Relaxed structures from a DFT study of the reaction C4H11N* → C4H8 + H2N* + H* at a full inhibitor layer of butylamine (bound by BuNH2 → C4H11N*; 1.7 per nm²) on amorphous Si3N4 with 4.3 NH2 and 4.3 NH per nm²

They can include metastable forms and reference structures, such as a clean host or a free molecule. Learned potentials proposed many of the starting structures, and made any amorphous part.

A slab (C8H50N48Si31), relaxed in r2SCAN+rVV10 with the first 39 atoms held:
137
Lattice="10.7284 0 0 0.5929 10.8538 0 0 0 27.5" pbc="T T F"
H 2.188 4.547 6
H 5.754 2.33 6.18
H 10.494 4.261 6.169
H 3.997 7.335 6.398
H 6.981 8.052 6.417
H 3.483 2.948 6.589
H 6.258 10.457 6.727
H 5.228 4.859 6.786
Si 1.007 4.577 6.898
H 1.956 8.568 7.009
H 10.335 1.802 7.178
N 3.734 6.919 7.282
Si 5.192 1.868 7.478
N 3.711 2.662 7.536
N 8.811 6.255 7.483
H 2.967 10.382 7.474
N 5.474 0.144 7.553
H 8.732 0.884 7.605
H 11.187 8.916 7.608
N 0.959 6.191 7.706
Si 7.428 7.49 7.714
N 8.138 0.096 7.828
Si 4.791 5.75 7.882
Si 2.231 7.385 7.867
N 10.335 8.554 8.019
N 1.193 3.546 8.275
Si 10.277 6.88 8.401
N 3.258 10.443 8.433
Si 10.619 2.415 8.501
N 6.178 6.616 8.522
Si 6.697 0.455 8.707
N 6.376 2.136 8.839
Si 2.889 3.427 8.774
Si 9.291 9.658 8.783
Si 8.696 4.95 8.914
N 7.897 8.588 8.904
N 9.094 3.269 8.985
N 3.942 4.813 9.137
N 2.371 7.853 9.543
Si 2.185 0.783 9.603
N 0.474 1.082 9.586
Si 3.485 9.252 9.628
Si 7.55 2.988 9.765
N 9.807 5.955 9.78
N 7.278 4.703 9.93
N 3.047 2.232 10.007
N 5.017 8.686 10.036
Si 6.71 8.968 10.099
Si 6.465 6.219 10.223
N 7.042 10.661 10.289
N 9.621 10.394 10.418
Si 3.926 5.066 10.849
N 3.244 10.523 10.814
Si 10.561 0.058 11.007
Si 1.924 7.074 11.139
N 8.085 2.131 11.177
N 5.044 6.253 11.221
N 7.057 7.636 11.166
Si 7.759 0.389 11.254
N 2.307 5.322 11.305
Si 10.015 5.685 11.444
Si 4.717 7.904 11.612
Si 3.603 2.389 11.654
H 5.559 3.674 11.731
N 4.553 3.762 11.744
N 10.549 4.038 11.739
N 11.074 6.98 11.839
N 0.914 9.536 11.905
Si 9.526 2.669 12.136
N 3.051 7.942 12.16
N 10.516 1.25 12.298
Si 4.124 10.585 12.267
N 4.522 1.115 12.363
Si 1.443 4.221 12.387
N 8.624 5.831 12.415
N 2.186 2.646 12.612
H 6.142 9.506 12.589
Si 7.89 7.358 12.676
Si 10.533 8.442 12.695
N 5.164 9.241 12.673
N 7.267 0.243 12.913
H 8.415 5.058 13.033
N 8.923 8.597 13.039
Si 2.143 9.123 13.203
Si 1.242 1.336 13.273
H 8.181 10.144 13.261
Si 5.891 1.116 13.393
N 2.85 10.743 13.436
N 8.894 3.06 13.723
H 5.318 3.286 13.899
H 6.065 6.409 13.85
N 1.451 4.899 13.976
N 6.74 7.155 13.992
N 6.063 2.635 14.121
H 6.969 3.101 14.062
H 0.998 5.8 14.061
N 0.81 8.575 14.122
H 8.635 2.19 14.182
H 9.634 3.461 14.291
H 4.338 8.702 14.396
H 3.562 6.489 14.487
H 5.978 9.906 14.546
H 1.135 4.265 14.7
N 5.303 0.031 14.849
N 3.416 8.53 14.812
H 4.291 0.19 14.92
N 0.74 1.826 14.867
H 7.238 6.956 14.853
H 0.837 7.911 14.877
H 10.756 1.214 15.25
C 3.388 7.157 15.333
H 1.507 1.853 15.53
H 8.175 9.778 15.545
H 7.975 0.624 15.589
H 3.251 9.208 15.551
H 2.381 6.93 15.687
H 4.757 4.867 15.879
H 5.371 7.277 16.132
C 8.024 10.695 16.128
C 5.956 0.196 16.18
C 4.391 6.903 16.448
H 5.806 1.232 16.486
C 4.5 5.421 16.788
H 10.405 9.566 16.76
H 6.028 10.393 16.885
H 3.518 5.047 17.099
H 10.02 0.411 17.173
H 4.105 7.47 17.344
C 10.124 10.337 17.481
C 8.612 10.519 17.522
H 6.527 5.469 17.553
C 5.534 5.139 17.869
H 8.145 9.649 17.996
H 7.766 0.529 18.147
H 5.598 4.073 18.096
H 10.522 10.065 18.459
H 5.29 5.664 18.796

A slab (C8H50N48Si31), relaxed in r2SCAN+rVV10 with the first 39 atoms held:
137
Lattice="10.7284 0 0 0.5929 10.8538 0 0 0 27.5" pbc="T T F"
H 2.188 4.547 6
H 5.754 2.33 6.18
H 10.494 4.261 6.169
H 3.997 7.335 6.398
H 6.981 8.052 6.417
H 3.483 2.948 6.589
H 6.258 10.457 6.727
H 5.228 4.859 6.786
Si 1.007 4.577 6.898
H 1.956 8.568 7.009
H 10.335 1.802 7.178
N 3.734 6.919 7.282
Si 5.192 1.868 7.478
N 3.711 2.662 7.536
N 8.811 6.255 7.483
H 2.967 10.382 7.474
N 5.474 0.144 7.553
H 8.732 0.884 7.605
H 11.187 8.916 7.608
N 0.959 6.191 7.706
Si 7.428 7.49 7.714
N 8.138 0.096 7.828
Si 4.791 5.75 7.882
Si 2.231 7.385 7.867
N 10.335 8.554 8.019
N 1.193 3.546 8.275
Si 10.277 6.88 8.401
N 3.258 10.443 8.433
Si 10.619 2.415 8.501
N 6.178 6.616 8.522
Si 6.697 0.455 8.707
N 6.376 2.136 8.839
Si 2.889 3.427 8.774
Si 9.291 9.658 8.783
Si 8.696 4.95 8.914
N 7.897 8.588 8.904
N 9.094 3.269 8.985
N 3.942 4.813 9.137
N 2.371 7.853 9.543
Si 2.186 0.783 9.603
N 0.474 1.082 9.585
Si 3.485 9.252 9.629
Si 7.549 2.989 9.764
N 9.807 5.955 9.78
N 7.278 4.703 9.93
N 3.048 2.232 10.007
N 5.017 8.686 10.037
Si 6.71 8.968 10.099
Si 6.464 6.219 10.223
N 7.041 10.661 10.289
N 9.621 10.394 10.416
Si 3.927 5.065 10.85
N 3.246 10.523 10.815
Si 10.562 0.059 11.006
Si 1.925 7.073 11.139
N 8.085 2.131 11.176
N 5.044 6.253 11.221
N 7.057 7.636 11.165
Si 7.76 0.389 11.252
N 2.308 5.322 11.305
Si 10.015 5.685 11.443
Si 4.716 7.904 11.612
Si 3.603 2.389 11.656
H 5.559 3.674 11.735
N 4.553 3.761 11.745
N 10.549 4.038 11.738
N 11.074 6.979 11.838
N 0.914 9.536 11.903
Si 9.526 2.668 12.135
N 3.051 7.941 12.161
N 10.515 1.25 12.297
Si 4.123 10.585 12.269
N 4.522 1.115 12.368
Si 1.443 4.22 12.386
N 8.625 5.831 12.415
N 2.186 2.646 12.612
H 6.141 9.505 12.589
Si 7.891 7.358 12.675
Si 10.532 8.442 12.692
N 5.163 9.241 12.675
N 7.269 0.243 12.911
H 8.413 5.056 13.03
N 8.923 8.597 13.035
Si 2.142 9.123 13.203
Si 1.241 1.336 13.273
H 8.183 10.144 13.258
Si 5.894 1.115 13.395
N 2.848 10.744 13.437
N 8.892 3.062 13.721
H 5.316 3.282 13.908
H 6.06 6.418 13.852
N 1.449 4.897 13.975
N 6.742 7.159 13.992
N 6.064 2.632 14.125
H 6.968 3.102 14.064
H 0.995 5.798 14.062
N 0.808 8.574 14.119
H 8.632 2.194 14.183
H 9.633 3.465 14.287
H 4.333 8.703 14.406
H 3.535 6.49 14.482
H 5.984 9.901 14.544
H 1.137 4.262 14.699
N 3.409 8.531 14.816
N 5.323 0.025 14.854
H 4.314 0.193 14.944
N 0.732 1.831 14.863
H 7.236 6.959 14.854
H 0.834 7.91 14.875
H 10.735 1.232 15.241
C 3.376 7.156 15.333
H 1.49 1.858 15.536
H 8.183 9.721 15.517
H 8.025 0.556 15.564
H 3.241 9.208 15.555
H 2.371 6.935 15.697
H 4.722 4.857 15.827
H 5.366 7.266 16.113
C 8.059 10.639 16.105
C 6 0.175 16.176
C 4.39 6.888 16.434
H 5.881 1.214 16.483
H 10.413 9.435 16.719
C 4.504 5.401 16.753
H 6.066 10.385 16.888
H 10.083 0.272 17.121
H 3.534 5.026 17.097
H 4.116 7.444 17.341
H 6.558 5.44 17.437
C 10.16 10.216 17.439
C 8.655 10.442 17.494
C 5.579 5.1 17.787
H 5.655 4.03 17.988
H 8.166 9.586 17.971
H 7.839 0.459 18.122
H 10.56 9.937 18.416
H 5.372 5.606 18.733

A slab (C4H42N48Si31), relaxed in r2SCAN+rVV10 with the first 39 atoms held:
125
Lattice="10.7284 0 0 0.5929 10.8538 0 0 0 27.5" pbc="T T F"
H 2.188 4.547 6
H 5.754 2.33 6.18
H 10.494 4.261 6.169
H 3.997 7.335 6.398
H 6.981 8.052 6.417
H 3.483 2.948 6.589
H 6.258 10.457 6.727
H 5.228 4.859 6.786
Si 1.007 4.577 6.898
H 1.956 8.568 7.009
H 10.335 1.802 7.178
N 3.734 6.919 7.282
Si 5.192 1.868 7.478
N 3.711 2.662 7.536
N 8.811 6.255 7.483
H 2.967 10.382 7.474
N 5.474 0.144 7.553
H 8.732 0.884 7.605
H 11.187 8.916 7.608
N 0.959 6.191 7.706
Si 7.428 7.49 7.714
N 8.138 0.096 7.828
Si 4.791 5.75 7.882
Si 2.231 7.385 7.867
N 10.335 8.554 8.019
N 1.193 3.546 8.275
Si 10.277 6.88 8.401
N 3.258 10.443 8.433
Si 10.619 2.415 8.501
N 6.178 6.616 8.522
Si 6.697 0.455 8.707
N 6.376 2.136 8.839
Si 2.889 3.427 8.774
Si 9.291 9.658 8.783
Si 8.696 4.95 8.914
N 7.897 8.588 8.904
N 9.094 3.269 8.985
N 3.942 4.813 9.137
N 2.371 7.853 9.543
Si 2.19 0.777 9.62
N 0.468 1.07 9.589
Si 3.501 9.258 9.632
Si 7.549 2.986 9.765
N 9.813 5.943 9.773
N 7.277 4.703 9.925
N 3.045 2.232 10.007
N 5.028 8.666 10.051
Si 6.718 8.968 10.113
Si 6.47 6.217 10.212
N 7.031 10.662 10.289
N 9.596 10.372 10.448
Si 3.941 5.07 10.849
N 3.275 10.516 10.825
Si 10.544 0.063 11.007
Si 1.931 7.058 11.117
N 7.148 7.613 11.145
N 8.096 2.127 11.163
N 5.061 6.269 11.234
Si 7.726 0.4 11.277
N 2.313 5.321 11.291
Si 10.024 5.636 11.422
Si 4.67 7.914 11.626
Si 3.621 2.375 11.658
N 4.555 3.761 11.719
N 10.57 4.012 11.725
H 5.555 3.686 11.824
N 11.062 6.959 11.8
N 0.912 9.528 11.89
Si 9.523 2.654 12.137
N 3.021 7.928 12.168
N 10.509 1.238 12.305
Si 4.144 10.603 12.309
N 4.535 1.123 12.378
Si 1.461 4.206 12.379
N 8.636 5.754 12.404
N 2.19 2.64 12.601
Si 10.612 8.396 12.647
Si 7.836 7.221 12.66
N 5.143 9.212 12.7
H 6.123 9.471 12.753
N 7.212 0.315 12.923
H 8.464 4.966 13.024
N 8.957 8.446 13.106
Si 2.157 9.133 13.229
Si 1.242 1.342 13.276
N 2.817 10.749 13.418
H 8.156 10.414 13.492
Si 5.82 1.142 13.571
N 8.889 3.083 13.705
H 5.231 3.379 13.839
H 5.932 6.48 13.81
N 1.472 4.906 13.956
H 1.04 5.815 14.045
N 6.743 7.06 13.997
H 8.485 2.263 14.147
N 5.981 2.756 14.104
H 6.871 3.235 14.055
N 0.789 8.562 14.112
H 8.918 8.687 14.091
H 9.65 3.385 14.307
H 4.302 8.801 14.396
H 3.57 6.552 14.478
H 1.167 4.283 14.694
H 7.19 6.689 14.828
N 3.379 8.592 14.801
N 0.738 1.866 14.857
H 0.836 7.891 14.862
N 5.514 0.22 14.992
H 5.912 10.085 14.966
H 10.725 1.305 15.259
C 3.389 7.217 15.325
H 1.503 1.893 15.521
H 3.207 9.273 15.537
H 2.391 6.963 15.689
H 5.033 0.678 15.751
H 4.872 4.985 15.808
H 5.366 7.421 16.126
C 4.407 6.989 16.431
C 4.588 5.505 16.73
H 3.626 5.074 17.029
H 4.097 7.518 17.341
H 6.605 5.641 17.508
C 5.632 5.241 17.804
H 5.758 4.172 17.983
H 5.356 5.713 18.75
